Relaxed crystal structures

NaMn2N3 (Cmc21), relaxed in r2SCAN:
{"group": "Cmc2_1", "cell": {"a": 9.915, "b": 5.741, "c": 5.128}, "sites": [["Na", "4a", 0, 0.1733, 0], ["Mn", "8b", 0.1698, 0.3432, 0.4771], ["N", "4a", 0, 0.2585, 0.5186], ["N", "8b", 0.2108, 0.3695, 0.1271]]}

Li2Mn4N3 (P21/c), relaxed in r2SCAN:
{"group": "P2_1/c", "cell": {"a": 7.624, "b": 4.71, "c": 5.459, "beta": 97.41}, "sites": [["Li", "4e", 0.2344, 0.2025, 0.044], ["Mn", "4e", 0.1029, 0.6891, 0.8181], ["Mn", "4e", 0.4441, 0.726, 0.1373], ["N", "2a", 0, 0, 0], ["N", "4e", 0.3364, 0.5099, 0.8475]]}

LiMn2N3 (Cmc21), relaxed in r2SCAN:
{"group": "Cmc2_1", "cell": {"a": 9.564, "b": 5.589, "c": 4.869}, "sites": [["Li", "4a", 0, 0.169, 0], ["Mn", "8b", 0.165, 0.3314, 0.4852], ["N", "4a", 0, 0.2035, 0.5567], ["N", "8b", 0.1826, 0.3532, 0.1074]]}

LiMn4N4 (I4/m), relaxed in r2SCAN:
{"group": "I4/m", "cell": {"a": 7.919, "c": 2.993}, "sites": [["Li", "2a", 0, 0, 0], ["Mn", "8h", 0.173, 0.3704, 0], ["N", "8h", 0.2596, 0.5986, 0]]}

Mn3N2 (I4/mmm), relaxed in r2SCAN:
{"group": "I4/mmm", "cell": {"a": 2.962, "c": 12.055}, "sites": [["Mn", "2a", 0, 0, 0], ["Mn", "4e", 0, 0, 0.3335], ["N", "4e", 0, 0, 0.1603]]}

NiMn2N2 (I4/mmm), relaxed in r2SCAN:
{"group": "I4/mmm", "cell": {"a": 2.874, "c": 11.785}, "sites": [["Ni", "2a", 0, 0, 0], ["Mn", "4e", 0, 0, 0.3475], ["N", "4e", 0, 0, 0.1587]]}
